Relaxed surfaces of HfPd (Pm-3m)

Miller indices refer to the conventional cell with roughly a = 3.3 Å. A slab's termination, or an adsorbate's site, needn't be the most stable one. Unless it was free, the lattice is the bulk crystal's, which may come from another functional.

A (110) slab (7 Hf and 7 Pd atoms), relaxed in r2SCAN:
14
Lattice="3.309 0 0 0 4.6796 0 0 0 29.0389" pbc="T T F"
Hf 2.974 0.013 7.42
Pd 1.32 2.374 7.673
Pd 1.323 0.047 9.629
Hf 2.974 2.308 9.835
Pd 1.312 1.948 12.095
Hf 2.969 4.451 12.123
Hf 2.971 2.303 14.38
Pd 1.326 0.044 14.616
Pd 1.286 2.382 16.538
Hf 2.931 0.026 16.983
Hf 0.841 2.383 19.211
Pd 2.499 0.045 19.676
Pd 2.452 2.385 21.427
Hf 0.793 0.044 21.785

A (211) slab (11 Hf and 11 Pd atoms), relaxed in r2SCAN with the first 6 atoms held:
22
Lattice="4.6796 0 0 0 5.7314 0 0 0 28.509" pbc="T T F"
Pd 0 0.955 12.904
Hf 0 3.821 12.904
Hf 2.34 1.91 14.254
Pd 2.34 4.776 14.254
Hf 0 0 15.605
Pd 0 2.866 15.605
Hf 0 0.317 7.647
Pd 0 3.134 7.727
Hf 2.34 3.927 8.692
Pd 2.34 0.861 8.907
Hf 0 2.142 10.209
Pd 0 5.076 10.262
Pd 2.34 3.217 11.305
Hf 2.34 0.183 11.58
Hf 2.34 3.638 16.929
Pd 2.34 0.604 17.203
Pd 0 4.477 18.247
Hf 0 1.679 18.3
Pd 2.34 2.96 19.602
Hf 2.34 5.625 19.817
Pd 0 0.687 20.781
Hf 0 3.503 20.862

A (111) slab (8 Hf and 8 Pd atoms), relaxed in r2SCAN with the first 6 atoms held:
16
Lattice="4.6796 0 0 2.3398 4.0527 0 0 0 29.3284" pbc="T T F"
Pd 4.68 2.702 12.276
Hf 0 0 13.231
Pd 2.34 1.351 14.187
Hf 4.68 2.702 15.142
Pd 0 0 16.097
Hf 2.34 1.351 17.052
Hf 0 0 7.758
Pd 2.34 1.351 8.294
Hf 4.68 2.702 9.346
Pd 0 0 10.496
Hf 2.34 1.351 11.218
Pd 4.68 2.702 18.289
Hf 0 0 18.973
Pd 2.34 1.351 19.853
Hf 4.68 2.702 20.986
Pd 0 0 21.517

A (210) slab (10 Hf and 10 Pd atoms), relaxed in r2SCAN with the first 8 atoms held:
20
Lattice="3.309 0 0 0 7.3992 0 0 0 29.0584" pbc="T T F"
Pd 1.655 5.179 11.939
Hf 0 0 12.679
Pd 1.655 2.22 13.419
Hf 0 4.439 14.159
Pd 1.655 6.659 14.899
Hf 0 1.48 15.639
Pd 1.655 3.7 16.379
Hf 0 5.919 17.119
Pd 1.655 6.879 7.655
Hf 0 1.522 8.337
Pd 1.655 3.627 9.192
Hf 0 5.915 9.62
Pd 1.655 0.786 10.588
Hf 0 2.993 11.255
Pd 1.655 0.578 18.049
Hf 0 2.952 18.472
Pd 1.655 5.375 19.628
Hf 0 0.04 20.218
Pd 1.655 2.228 20.55
Hf 0 4.173 21.361
